Relaxed surfaces of Cs4Mg3H10 (I4/mmm)

Miller indices refer to the conventional cell with roughly a = 4.2 Å, c = 31.5 Å. A slab's termination, or an adsorbate's site, needn't be the most stable one. Unless it was free, the lattice is the bulk crystal's, which may come from another functional.

A (001) slab (4 Cs, 10 H and 3 Mg atoms), relaxed in r2SCAN+rVV10:
17
Lattice="4.2341 0 0 0 4.2341 0 0 0 29.1569" pbc="T T F"
Cs 0 0 8.183
H 2.117 2.117 8.427
H 2.117 0 10.338
H 0 2.117 10.338
Mg 2.117 2.117 10.36
Cs 0 0 12.472
H 2.117 2.117 12.471
H 2.117 0 14.578
H 0 2.117 14.578
Mg 2.117 2.117 14.578
Cs 0 0 16.685
H 2.117 2.117 16.686
H 2.117 0 18.819
H 0 2.117 18.819
Mg 2.117 2.117 18.797
H 2.117 2.117 20.73
Cs 0 0 20.974

A (101) slab (24 Cs, 60 H and 18 Mg atoms), relaxed in r2SCAN+rVV10 with the first 36 atoms held:
102
Lattice="8.4682 0 0 -2.1171 15.8852 0 0 0 28.969" pbc="T T F"
H 2.117 12.672 12.386
H 6.351 12.672 12.386
H 0 14.757 12.667
Mg 2.117 14.757 12.667
H 4.234 14.757 12.667
Mg 6.351 14.757 12.667
H 0 0.955 12.947
H 4.234 0.955 12.947
Mg 0 3.045 13.228
Mg 4.234 3.045 13.228
H 2.117 3.065 13.231
H 6.351 3.065 13.231
H 0 4.963 13.486
H 4.234 4.963 13.486
Cs 0 8.143 13.913
Cs 4.234 8.143 13.913
H 2.117 10.281 14.201
H 6.351 10.281 14.201
Cs 0 12.392 14.485
Cs 4.234 12.392 14.485
H 2.117 14.474 14.765
H 6.351 14.474 14.765
Cs 2.117 0.672 15.045
Cs 6.351 0.672 15.045
H 0 2.783 15.329
H 4.234 2.783 15.329
Cs 2.117 4.921 15.616
Cs 6.351 4.921 15.616
H 2.117 8.1 16.044
H 6.351 8.1 16.044
H 0 9.998 16.299
Mg 2.117 10.019 16.302
H 4.234 9.998 16.299
Mg 6.351 10.019 16.302
H 2.117 12.108 16.583
H 6.351 12.108 16.583
H 2.558 14.33 7.878
H 5.795 14.426 7.866
H -0.013 15.59 8.558
Mg -1.826 15.726 8.677
Mg 1.807 15.702 8.67
H -0.015 1.692 8.784
H 4.253 1.67 8.771
H 6.347 3.563 9.149
Mg 0 3.627 9.242
H 2.122 3.564 9.152
Mg 4.235 3.625 9.238
H 0.001 5.498 9.256
H 4.234 5.499 9.255
Cs 4.235 8.746 9.637
Cs -0.001 8.723 9.655
Cs 0.003 12.862 10.024
Cs 4.231 12.941 9.966
H 6.355 10.744 10.148
H 2.113 10.74 10.15
H 2.043 15.147 10.613
H 6.424 15.148 10.613
Cs 6.349 1.231 10.875
Cs 2.118 1.336 11.016
H -0.012 3.344 11.209
H 4.247 3.342 11.207
Cs 2.12 5.528 11.399
Cs 6.348 5.521 11.4
H 2.12 8.597 11.812
H 6.349 8.599 11.811
H 0 10.535 12.09
H 4.234 10.531 12.094
Mg 2.126 10.569 12.081
Mg 6.342 10.571 12.08
H 0 14.221 16.864
Mg 2.124 14.189 16.862
H 4.235 14.222 16.862
Mg 6.345 14.189 16.862
H -0.001 0.438 17.17
H 4.235 0.439 17.17
Mg -0.001 2.46 17.457
H 2.119 2.507 17.456
Mg 4.235 2.465 17.453
H 6.349 2.507 17.455
H -0.001 4.411 17.733
H 4.234 4.429 17.729
Cs 0.001 7.41 17.868
Cs 4.235 7.482 17.965
H 2.09 9.597 18.327
H 6.378 9.596 18.327
H 2.116 13.999 18.742
H 6.353 14.001 18.742
Cs -0.001 11.941 18.934
Cs 4.234 11.878 18.962
Cs 2.118 0.07 19.352
Cs 6.35 0.06 19.36
H 0 2.265 19.421
H 4.235 2.273 19.417
Cs 2.121 4.283 19.876
Cs 6.346 4.28 19.877
H 2.25 7.364 20.191
H 6.223 7.359 20.189
H 0 9.126 20.191
Mg 6.638 9.149 20.237
Mg 1.83 9.154 20.238
H 2.42 10.604 21.057
H 6.04 10.595 21.058

A (110) slab (16 Cs, 40 H and 12 Mg atoms), relaxed in r2SCAN+rVV10 with the first 28 atoms held:
68
Lattice="5.9879 0 0 -2.994 15.7434 0 0 0 28.3559" pbc="T T F"
Mg 2.994 0 12.681
Cs 0 2.102 12.681
H 2.994 2.103 12.681
Mg 2.994 4.211 12.681
H 2.994 6.147 12.681
Cs 0 6.388 12.681
Cs 2.994 9.355 12.681
H 0 9.597 12.681
Mg 0 11.532 12.681
H 0 13.641 12.681
Cs 2.994 13.642 12.681
H 1.497 0 14.178
H 4.491 0 14.178
H 1.497 4.232 14.178
H 4.491 4.232 14.178
H -1.497 11.512 14.178
H 1.497 11.512 14.178
Mg 0 0 15.675
H 0 2.103 15.675
Cs 2.994 2.102 15.675
Mg 0 4.211 15.675
H 0 6.147 15.675
Cs 2.994 6.388 15.675
Cs 0 9.355 15.675
H 2.994 9.597 15.675
Mg 2.994 11.532 15.675
Cs 0 13.642 15.675
H 2.994 13.641 15.675
H 0.946 0 8.299
H 4.766 4.201 8.377
H 1.772 11.543 8.377
Cs 2.983 2.07 9.233
Cs -0.011 13.673 9.233
Cs 3.079 6.365 9.457
Cs 0.085 9.379 9.457
H 0.125 6.127 9.788
H 3.119 9.617 9.788
Mg 0.156 0 9.918
H 0.008 2.125 9.855
Mg -0.173 4.179 9.888
Mg 2.821 11.564 9.888
H 3.002 13.618 9.855
H 4.483 0 11.039
H 1.525 4.17 11.095
H -1.469 11.573 11.095
H 1.598 0 11.23
H 4.434 4.229 11.258
H 1.44 11.514 11.258
H 4.592 0 17.126
H 1.44 4.229 17.098
H -1.554 11.514 17.098
H 1.489 0 17.317
H 4.519 4.17 17.261
H 1.525 11.573 17.261
Mg 3.15 0 18.438
H 3.002 2.125 18.501
Mg 2.821 4.179 18.468
Mg -0.173 11.564 18.468
H 0.008 13.618 18.501
H 3.119 6.127 18.568
H 0.125 9.617 18.568
Cs 0.085 6.365 18.899
Cs 3.079 9.379 18.899
Cs -0.011 2.07 19.122
Cs 2.983 13.673 19.122
H 1.772 4.201 19.979
H -1.222 11.543 19.979
H 3.94 0 20.057

A (211) slab (24 Cs, 60 H and 18 Mg atoms), relaxed in r2SCAN+rVV10 with the first 38 atoms held:
102
Lattice="9.4678 0 0 2.8403 15.7719 0 0 0 27.593" pbc="T T F"
Cs 4.734 6.661 11.713
H 9.468 4.508 11.842
Cs 4.734 2.382 11.97
H 9.468 0.284 12.096
Cs 7.574 13.958 12.223
H 2.84 11.832 12.35
Cs 7.574 9.679 12.48
H 7.574 6.477 12.673
Mg 7.574 4.545 12.789
H 2.84 4.565 12.787
H 7.574 2.44 12.915
H 2.84 0.341 13.042
Mg 7.574 0.341 13.042
H 10.415 14.014 13.168
H 5.681 11.889 13.296
Mg 10.415 11.909 13.294
H 10.415 9.977 13.41
Cs 10.415 6.775 13.603
H 5.681 4.622 13.733
Cs 0.947 2.496 13.86
H 5.681 0.398 13.987
Cs 3.787 14.072 14.113
H 8.521 11.946 14.241
Cs 3.787 9.793 14.37
H 3.787 6.59 14.563
Mg 3.787 4.658 14.679
H 8.521 4.679 14.678
H 3.787 2.554 14.805
Mg 3.787 0.455 14.932
H 8.521 0.455 14.932
H 6.627 14.128 15.058
Mg 6.627 12.023 15.184
H 11.361 12.003 15.186
H 6.627 10.091 15.301
Cs 6.627 6.888 15.493
H 1.894 4.735 15.623
Cs 6.627 2.609 15.751
H 1.894 0.512 15.877
Cs 2.838 2.3 8.083
H 6.86 0.182 8.157
H 5.77 3.165 8.282
Cs 5.604 13.712 8.367
H 10.022 11.579 8.536
Cs 5.639 9.409 8.683
H 5.747 6.359 8.757
H 1.064 4.29 9.181
Mg 5.482 4.619 9.278
H 1.245 0.133 9.413
H 8.396 13.63 9.441
Mg 8.624 15.504 9.495
H 8.354 9.666 9.647
H 4.031 11.666 9.637
Cs 8.692 6.526 9.702
Mg 8.619 11.612 9.72
Cs 8.509 2.246 9.797
H 4.027 0.22 9.876
H 3.775 4.417 10.032
Cs 11.47 13.778 10.053
H 6.706 11.722 10.304
Cs 1.921 9.619 10.452
H 1.909 6.446 10.85
Mg 1.878 4.499 10.899
H 6.63 4.507 10.851
H 1.955 2.296 10.988
H 6.693 0.166 11.154
Mg 1.791 0.267 11.235
H 4.797 13.914 11.218
H 4.789 9.821 11.448
Mg 4.725 11.783 11.449
H 9.506 11.767 11.436
Cs 9.535 14.146 15.852
H 4.822 12.063 16.08
Cs 9.5 9.821 16.232
H 4.744 4.863 16.527
H 9.39 6.695 16.548
H 9.422 2.707 16.621
Mg 9.508 4.689 16.669
H 4.774 0.443 16.754
H 2.82 14.207 16.85
Mg 9.423 0.533 16.96
H 7.627 12.12 17.012
H 2.845 10.108 17.055
Mg 2.832 12.119 17.168
H 7.513 0.552 17.643
H 7.469 4.831 17.629
Cs 2.789 6.949 17.559
H 10.424 12.104 17.745
Cs 2.774 2.666 18.123
Mg 5.709 5.184 18.193
H 5.865 7.048 18.299
Cs 5.6 10.129 18.32
Cs 5.499 14.357 18.288
Mg 5.885 0.225 18.445
H 10.314 4.96 18.357
H 0.807 0.676 18.543
Mg 8.815 12.296 18.554
H 3.752 12.171 18.761
H 8.6 14.125 18.83
H 4.657 4.657 19.505
H 8.337 10.815 19.486
H 4.945 1.15 19.6
Cs 8.609 6.835 19.594

A (310) slab (32 Cs, 80 H and 24 Mg atoms), relaxed in r2SCAN+rVV10 with the first 40 atoms held:
136
Lattice="13.3894 0 0 6.6947 15.7434 0 0 0 27.0916" pbc="T T F"
H 6.025 0 12.207
H 12.72 0 12.207
H 6.025 4.232 12.207
H 12.72 4.232 12.207
H 6.025 11.512 12.207
H 12.72 11.512 12.207
Mg 10.712 0 12.876
Cs 4.017 2.102 12.876
H 10.712 2.103 12.876
Mg 10.712 4.211 12.876
H 10.712 6.147 12.876
Cs 4.017 6.388 12.876
Cs 10.712 9.355 12.876
H 17.406 9.597 12.876
Mg 17.406 11.532 12.876
Cs 10.712 13.642 12.876
H 17.406 13.641 12.876
H 2.008 0 13.546
H 8.703 0 13.546
H 2.008 4.232 13.546
H 8.703 4.232 13.546
H 8.703 11.512 13.546
H 15.398 11.512 13.546
Mg 6.695 0 14.215
H 6.695 2.103 14.215
Cs 13.389 2.102 14.215
Mg 6.695 4.211 14.215
H 6.695 6.147 14.215
Cs 13.389 6.388 14.215
Cs 6.695 9.355 14.215
H 13.389 9.597 14.215
Mg 13.389 11.532 14.215
Cs 6.695 13.642 14.215
H 13.389 13.641 14.215
H 4.686 0 14.885
H 11.381 0 14.885
H 4.686 4.232 14.885
H 11.381 4.232 14.885
H 11.381 11.512 14.885
H 18.076 11.512 14.885
H 10.739 0 8.093
H 4.586 4.247 8.384
H 9.682 5.526 8.391
H 16.377 10.218 8.391
H 11.28 11.497 8.384
Cs 2.677 2.119 8.727
Cs 9.372 13.624 8.727
Cs 2.747 6.346 8.752
Cs 9.442 9.397 8.752
H 9.222 2.202 8.888
H 15.917 13.541 8.888
Mg 9.223 0 9.053
Mg 8.997 4.024 9.162
Mg 15.692 11.719 9.162
H 7.362 0 9.527
H 14.183 4.256 9.643
H 7.489 11.488 9.643
H 0.831 0 9.724
H 7.271 4.278 9.739
H 13.966 11.466 9.739
Cs 12.108 2.05 9.941
Cs 18.803 13.693 9.941
H 5.325 1.93 10.114
Mg 5.342 4.301 10.085
Cs 12.059 6.288 10.091
Cs 5.364 9.455 10.091
Mg 12.036 11.442 10.085
H 12.019 13.813 10.114
H 5.295 6.281 10.25
H 11.99 9.463 10.25
Mg 5.476 0 10.376
H 3.419 0 10.755
H 10.002 0 10.924
H 3.356 4.24 10.875
H 9.986 4.2 10.903
H 10.051 11.504 10.875
H 16.681 11.544 10.903
Mg 1.362 0 11.531
H 1.371 2.118 11.514
Mg 14.768 4.212 11.51
H 14.739 6.201 11.507
H 8.044 9.543 11.507
Mg 8.073 11.531 11.51
H 8.066 13.625 11.514
Cs 7.973 2.096 11.623
Cs 7.986 6.43 11.565
Cs 14.681 9.314 11.565
Cs 14.667 13.647 11.623
Cs 9.457 6.509 15.443
Cs 16.151 9.234 15.443
Cs 9.384 2.109 15.534
Cs 16.079 13.634 15.534
Mg 2.681 0 15.574
H 2.655 2.122 15.58
Mg 2.669 4.196 15.585
H 2.626 6.169 15.589
H 9.32 9.574 15.589
Mg 9.364 11.547 15.585
H 9.349 13.622 15.58
H 7.404 0 16.14
H 0.658 0 16.238
H 7.43 4.303 16.157
H 14.124 11.44 16.157
H 13.998 4.217 16.305
H 7.304 11.526 16.305
Mg 11.915 4.175 16.725
Mg 5.22 11.569 16.725
Mg 12.079 0 17.036
H 12.097 2.271 16.982
H 18.792 13.473 16.982
H 12.123 6.029 17.112
Cs 5.327 6.286 17.084
Cs 12.021 9.458 17.084
H 5.428 9.715 17.112
Cs 5.376 2.128 17.172
Cs 12.071 13.615 17.172
H 10.218 0 17.329
H 3.213 0 17.404
H 3.205 4.257 17.438
H 9.9 11.487 17.438
H 10.021 4.225 17.512
H 16.715 11.518 17.512
Mg 8.488 0 17.95
Mg 8.192 4.548 18
H 8.237 6.445 18.02
H 14.932 9.299 18.02
Mg 14.886 11.195 18
Cs 14.767 6.365 18.319
Cs 8.072 9.378 18.319
H 8.075 1.697 18.402
Cs 1.378 2.069 18.373
Cs 8.073 13.674 18.373
H 14.77 14.047 18.402
H 12.813 0 18.718
H 6.671 4.265 18.93
H 13.365 11.479 18.93

A (316) slab (32 Cs, 80 H and 24 Mg atoms), relaxed in r2SCAN+rVV10 with the first 54 atoms held:
136
Lattice="13.3894 0 0 -5.3558 16.2478 0 0 0 28.5009" pbc="T T F"
H 4.017 8.935 12.082
Mg 8.034 2.648 12.304
H 6.695 12.609 12.527
Mg 4.017 7.06 12.561
Cs 0 12.375 12.586
H -2.008 14.63 12.702
H 4.686 14.63 12.702
Cs 1.339 0.612 12.824
H 8.034 0.611 12.824
H -0.669 2.814 12.953
H 6.025 2.814 12.953
H 4.017 5.017 13.082
Cs 10.712 5.016 13.082
H 2.008 7.245 13.204
H 8.703 7.245 13.204
Cs 6.695 9.5 13.32
Mg 2.678 14.816 13.345
H 0 9.266 13.38
Mg 4.017 2.979 13.602
H 2.678 12.94 13.824
Mg 0 7.391 13.858
Cs -4.017 12.706 13.884
H 0.669 14.961 13.999
H 7.364 14.961 13.999
H 4.017 0.942 14.122
Cs 10.712 0.943 14.121
H 2.008 3.145 14.25
H 8.703 3.145 14.25
H 0 5.348 14.379
Cs 6.695 5.347 14.38
H -2.008 7.576 14.502
H 4.686 7.576 14.502
Cs 2.678 9.831 14.617
Mg -1.339 15.147 14.643
H 9.373 9.597 14.677
Mg 0 3.31 14.899
H -1.339 13.271 15.121
Mg 9.373 7.722 15.155
Cs 5.356 13.037 15.181
H -3.347 15.292 15.297
H 3.347 15.292 15.297
H 0 1.273 15.419
Cs 6.695 1.274 15.419
H 4.686 3.476 15.548
H 11.381 3.476 15.548
Cs 2.678 5.678 15.677
H 9.373 5.679 15.677
H 0.669 7.907 15.799
H 7.364 7.907 15.799
Cs -1.339 10.162 15.915
Mg 8.034 15.478 15.94
H 5.356 9.928 15.974
Mg 9.373 3.641 16.197
H 8.034 13.602 16.419
H 3.163 6.793 7.804
H 4.079 1.806 8.932
Cs 9.299 4.099 9.046
Mg 2.319 5.774 9.013
Cs 5.41 8.146 9.238
H 2.473 3.961 9.287
H 0.586 6.22 9.498
H 7.433 6.189 9.515
H -1.342 8.073 9.472
Cs 8.065 11.847 9.842
Mg 2.552 1.914 9.888
H -1.057 13.922 10.087
Cs 3.985 16.104 10.111
Mg -1.294 6.396 10.212
H 6.027 13.929 10.246
H 0.578 2.153 10.336
Cs 5.389 4.183 10.271
H -2.88 16.185 10.324
H -1.361 4.377 10.373
H 7.635 2.22 10.516
H 3.248 6.524 10.648
Cs 1.253 8.834 10.591
H 10.099 6.465 10.662
H 7.945 8.678 10.79
Mg -2.668 14.25 10.918
Cs 5.425 0.213 11.183
Mg 12.2 2.313 11.176
Mg 8.072 6.746 11.215
H -2.923 12.301 11.239
Cs 4.04 12.152 11.334
H 10.268 2.444 11.389
H -4.683 14.294 11.4
H 12.035 0.323 11.463
H 2.169 14.3 11.561
H 3.306 2.485 11.714
H 8.098 4.649 11.777
Cs 1.321 4.651 11.902
H 5.944 6.888 11.87
Cs -2.72 9.208 11.879
H -0.623 6.91 11.986
Mg 6.74 14.508 11.962
Mg 5.41 8.008 16.525
H -0.709 15.577 16.509
Cs 2.764 1.576 16.56
Cs 1.386 13.366 16.559
H 6.126 15.656 16.626
H 9.366 1.6 16.71
H 0.73 3.704 16.811
H 7.344 3.807 16.845
H 5.36 6.051 16.941
H 9.959 8.27 16.93
H 3.235 8.255 17.209
H 1.474 10.433 17.192
Cs 8.028 10.389 17.175
Cs -1.381 6.049 17.296
Mg 3.952 15.788 17.31
Mg 1.392 8.6 17.467
Mg 5.377 4.038 17.612
H 4.107 13.833 17.701
H -4.597 15.978 17.849
H 1.98 16.011 17.823
Cs -2.576 13.656 17.853
H 3.39 4.071 18.045
H 9.904 4.067 17.971
H 5.392 1.773 18.078
Cs 11.955 2.032 18.19
H 6.015 8.657 18.242
Mg -0.013 16.096 18.28
Cs 8.017 6.354 18.466
Mg 1.645 3.906 18.621
H 0.147 8.29 18.681
Cs 4.016 10.749 18.694
H 3.417 0.003 18.992
H 10.013 0.052 18.993
H 0.005 14.41 19.007
Cs 6.623 14.318 19.238
H 1.443 2.172 19.305
H 6.064 4.378 19.272
H 0.558 5.044 19.4
Mg 1.686 0.352 19.473
Cs 8.034 2.254 19.459
H -4.51 15.604 20.692

A (213) slab (24 Cs, 60 H and 18 Mg atoms), relaxed in r2SCAN+rVV10 with the first 44 atoms held:
102
Lattice="9.4678 0 0 -0.9468 15.9976 0 0 0 29.2439" pbc="T T F"
H 4.734 14.264 12.29
Cs 8.521 2.572 12.476
H 1.894 6.722 12.689
H 0 12.169 12.668
Mg 4.734 12.19 12.665
H 3.787 0.504 12.849
Mg 1.894 4.817 13.033
H 6.627 4.837 13.029
H 4.734 10.285 13.008
Cs 7.574 14.434 13.222
H 1.894 2.742 13.407
Cs 4.734 7.127 13.578
H 2.84 12.338 13.6
Mg 1.894 0.672 13.78
H 6.627 0.672 13.78
H 0 5.005 13.961
Cs 7.574 10.215 13.983
H 0.947 14.601 14.154
Cs 4.734 2.909 14.339
Mg 0.947 12.526 14.528
H 5.681 12.506 14.532
H 7.574 7.058 14.553
H 0 0.84 14.712
H 2.84 5.173 14.893
Mg 7.574 5.153 14.896
H 0.947 10.621 14.872
Cs 3.787 14.77 15.085
H 7.574 3.078 15.271
Cs 0.947 7.464 15.441
H 8.521 12.674 15.463
H 2.84 1.009 15.644
Mg 7.574 1.009 15.644
H 5.681 5.341 15.824
Cs 3.787 10.551 15.846
H 6.627 14.937 16.017
Cs 0.947 3.245 16.202
H 3.787 7.394 16.416
H 1.894 12.842 16.395
Mg 6.627 12.862 16.392
H 5.681 1.177 16.576
H 6.627 10.957 16.735
Mg 3.787 5.489 16.76
H 8.521 5.509 16.756
Cs 0 15.106 16.949
H 7.091 15.5 8.161
Cs 6.463 1.968 8.518
H 0.098 5.907 8.806
H -0.106 2.643 9.143
H 7.243 11.501 9.105
Cs 5.183 13.636 9.11
H 0.427 15.828 9.298
H 4.725 4.166 9.505
Mg 9.177 4.357 9.641
Mg 8.162 15.535 9.63
Cs 2.888 6.29 9.701
H 4.869 0.059 10.189
Cs 5.624 9.498 10.157
Cs 2.709 2.091 10.416
H 7.475 4.427 10.389
H 8.326 13.726 10.422
Mg 8.036 11.877 10.733
H 7.608 0.126 10.882
H 5.597 6.484 10.923
H 3.82 11.765 10.974
Mg 5.627 4.518 11.129
H 8.502 10.062 11.12
H 0.892 4.571 11.211
Cs 1.819 14.157 11.199
H 5.71 2.409 11.542
Cs 8.453 6.932 11.701
Mg 5.688 0.346 11.842
H 6.498 11.97 11.829
H 3.712 4.674 12.125
Cs 1.85 9.964 12.077
H 1.017 0.35 12.176
H 3.842 3.255 17.204
Mg 3.701 1.33 17.284
H 8.566 1.396 17.523
Cs 6.659 7.679 17.48
H 4.746 13.12 17.491
Cs 0.081 10.637 17.62
H 1.874 5.656 17.679
H 2.913 15.302 17.989
Mg 2.731 13.217 18.082
H 7.662 13.101 18.215
H 0.271 7.694 18.27
H 2.038 1.48 18.445
Mg 0.005 5.778 18.426
H 4.61 5.814 18.441
Cs 6.564 3.669 18.469
H 2.978 11.459 18.769
H 0.19 3.842 18.934
Mg 0.317 2.008 19.095
Cs 5.871 15.549 19.138
H 1.02 13.434 19.163
Cs 2.888 7.855 19.373
H 8.014 5.975 19.531
Cs 5.777 11.465 19.861
Mg -0.68 13.042 19.913
H 8.689 11.269 20.275
H 8.881 1.239 20.4
H 7.55 13.903 20.884

A (312) slab (32 Cs, 80 H and 24 Mg atoms), relaxed in r2SCAN+rVV10 with the first 50 atoms held:
136
Lattice="13.3894 0 0 2.6779 15.8003 0 0 0 27.053" pbc="T T F"
H 8.034 13.932 11.704
Cs 14.728 13.933 11.703
H 3.347 4.5 11.834
H 10.042 4.5 11.834
Mg 8.034 11.831 11.882
H 8.034 9.902 12.046
Cs 14.728 9.662 12.067
H 3.347 0.284 12.192
H 10.042 0.284 12.192
H 1.339 6.465 12.339
Cs 8.034 6.706 12.318
Mg 1.339 4.536 12.503
H 6.025 11.868 12.551
H 12.72 11.868 12.551
H 1.339 2.436 12.681
Cs 8.034 2.434 12.681
Mg 1.339 0.34 12.859
H 4.017 14.045 13.038
Cs 10.712 14.047 13.038
H 6.025 4.614 13.168
H 12.72 4.614 13.168
Mg 4.017 11.945 13.216
Cs 10.712 9.775 13.401
H 4.017 10.016 13.38
H 6.025 0.397 13.527
H 12.72 0.397 13.527
H 10.712 6.579 13.673
Cs 4.017 6.819 13.652
Mg 10.712 4.65 13.837
H 8.703 11.981 13.885
H 15.398 11.981 13.885
Cs 4.017 2.548 14.015
H 10.712 2.549 14.015
Mg 10.712 0.454 14.194
Cs 6.695 14.16 14.372
H 13.389 14.159 14.372
H 2.008 4.727 14.502
H 8.703 4.727 14.502
Mg 13.389 12.058 14.55
Cs 6.695 9.889 14.735
H 13.389 10.129 14.714
H 2.008 0.511 14.861
H 8.703 0.511 14.861
H 6.695 6.692 15.007
Cs 13.389 6.933 14.986
Mg 6.695 4.763 15.171
H 4.686 12.094 15.219
H 11.381 12.094 15.219
H 6.695 2.663 15.35
Cs 13.389 2.661 15.35
H 13.983 5.038 7.763
H 1.409 0.008 8.074
Cs 6.612 6.276 8.325
H 4.19 11.561 8.508
Cs 6.635 2.059 8.605
H 11.314 11.565 8.735
H 13.166 2.062 8.769
Mg 13.074 3.901 8.8
Cs 9.374 13.632 8.929
Mg 15.935 15.692 9.015
H 2.439 13.725 9.128
H 4.826 4.294 9.268
H 11.335 4.345 9.305
Cs 9.484 9.578 9.347
H 9.253 6.103 9.429
Mg 2.56 11.589 9.369
H 11.29 0.103 9.501
Cs 2.565 6.485 9.496
H 2.53 9.615 9.483
H 4.94 0.121 9.749
Cs 2.694 2.128 9.719
H 9.353 2.383 9.802
Mg 9.491 4.295 10.017
H 7.519 11.66 10.027
H 14.102 11.665 10.003
Cs 5.376 13.797 9.985
H 12.08 13.845 10.334
H 7.405 4.364 10.391
Mg 12.169 11.668 10.393
Mg 12.246 15.774 10.355
H 7.691 0.199 10.51
H 13.985 4.336 10.545
Cs 5.324 9.743 10.537
H 11.999 9.743 10.786
H 0.642 0.188 10.922
H 5.384 6.394 10.911
Cs 12.072 6.709 10.935
Mg 5.303 4.416 11.172
H 5.385 2.337 11.322
H 3.338 11.781 11.295
H 10.014 11.783 11.252
Cs 12.023 2.286 11.443
Mg 5.221 0.193 11.593
Mg 6.652 0.616 15.56
Cs 2.762 14.271 15.557
H 9.354 14.24 15.737
H 4.714 4.831 15.805
H 11.408 4.911 15.805
Mg 9.384 12.185 15.892
Cs 2.675 9.861 16.067
H 11.434 0.517 16.151
H 4.676 0.622 16.196
H 9.325 10.188 16.157
H 2.704 6.827 16.259
Cs 9.324 6.914 16.427
H 14.13 12.235 16.505
H 2.655 2.797 16.633
Mg 2.64 4.887 16.63
H 7.343 12.211 16.647
Mg 2.652 0.83 16.995
Cs 9.374 2.787 17.012
H 7.27 4.969 17.019
Mg 5.268 12.292 17.013
H 13.986 4.944 17.141
H 5.388 14.179 17.153
Cs 11.959 14.445 17.265
H 7.23 0.692 17.356
H 0.671 0.711 17.459
Cs 12.121 10.177 17.539
H 12.083 7.219 17.574
H 5.489 10.488 17.621
Mg 12.245 5.381 17.658
Cs 5.236 7.02 17.718
H 3.408 12.233 17.726
H 9.934 12.284 17.776
Mg 12.312 0.409 17.98
Cs 5.321 2.922 18.216
Mg 15.051 12.554 18.209
H 3.413 5.058 18.312
H 14.87 14.373 18.324
Cs 8.024 14.605 18.491
H 3.368 0.793 18.67
H 10.969 4.696 18.681
Cs 8.114 10.395 18.78
H 11.091 1.213 18.957
H 14.182 11.435 19.283

A (213) slab (24 Cs, 60 H and 18 Mg atoms), relaxed in r2SCAN+rVV10 with the first 44 atoms held:
102
Lattice="9.4678 0 0 -0.9468 15.9976 0 0 0 29.2439" pbc="T T F"
H 4.734 14.264 12.29
Cs 8.521 2.572 12.476
H 1.894 6.722 12.689
H 0 12.169 12.668
Mg 4.734 12.19 12.665
H 3.787 0.504 12.849
Mg 1.894 4.817 13.033
H 6.627 4.837 13.029
H 4.734 10.285 13.008
Cs 7.574 14.434 13.222
H 1.894 2.742 13.407
Cs 4.734 7.127 13.578
H 2.84 12.338 13.6
Mg 1.894 0.672 13.78
H 6.627 0.672 13.78
H 0 5.005 13.961
Cs 7.574 10.215 13.983
H 0.947 14.601 14.154
Cs 4.734 2.909 14.339
Mg 0.947 12.526 14.528
H 5.681 12.506 14.532
H 7.574 7.058 14.553
H 0 0.84 14.712
H 2.84 5.173 14.893
Mg 7.574 5.153 14.896
H 0.947 10.621 14.872
Cs 3.787 14.77 15.085
H 7.574 3.078 15.271
Cs 0.947 7.464 15.441
H 8.521 12.674 15.463
H 2.84 1.009 15.644
Mg 7.574 1.009 15.644
H 5.681 5.341 15.824
Cs 3.787 10.551 15.846
H 6.627 14.937 16.017
Cs 0.947 3.245 16.202
H 3.787 7.394 16.416
H 1.894 12.842 16.395
Mg 6.627 12.862 16.392
H 5.681 1.177 16.576
H 6.627 10.957 16.735
Mg 3.787 5.489 16.76
H 8.521 5.509 16.756
Cs 0 15.106 16.949
H 0.636 4.911 8.32
H 7.874 15.74 8.43
Cs 6.57 1.909 8.582
H 7.635 11.607 9.175
Cs 5.656 13.744 9.256
H 4.847 4.154 9.469
H -0.059 2.124 9.7
Mg -0.104 4.001 9.669
Cs 2.93 6.282 9.684
H 4.896 0.052 10.2
H 7.617 4.357 10.236
Cs 5.803 9.592 10.167
Mg 8.265 15.931 10.191
Cs 2.924 2.206 10.437
H 8.493 13.909 10.533
H 5.677 6.479 10.853
H 3.902 11.812 10.903
Mg 8.262 11.918 10.902
H 7.505 0.17 10.988
Mg 5.693 4.535 11.134
H 0.954 4.514 11.188
H 8.594 10.024 11.179
Cs 1.961 14.055 11.205
H 5.733 2.413 11.495
H 0.949 0.314 11.714
Cs 8.498 6.879 11.76
H 6.56 12.025 11.77
Mg 5.684 0.341 11.936
H 3.723 4.649 12.034
Cs 1.92 9.895 12.181
H 3.84 3.272 17.118
Mg 3.65 1.327 17.339
H 8.529 1.332 17.422
H 4.704 13.117 17.384
H 1.897 5.65 17.606
Cs 6.7 7.661 17.58
Cs 0.078 10.82 17.881
H 2.922 15.361 17.886
Mg 2.731 13.219 18.104
H 0.291 7.65 18.242
H 7.575 13.236 18.16
H 2 1.511 18.405
Mg 0.042 5.672 18.45
H 4.612 5.83 18.429
Cs 6.593 3.641 18.568
H 3.029 11.409 18.698
H 0.227 3.72 18.858
H 1.088 13.479 19.062
Mg 0.153 1.668 19.207
Cs 5.728 15.638 19.211
Cs 2.883 7.84 19.413
H 8.065 5.975 19.545
H -0.7 15.627 19.601
Cs 5.904 11.486 19.939
Mg 8.63 13.659 19.954
H 8.195 1.865 20.298
H -0.695 11.837 20.354
H 7.033 13.837 20.899
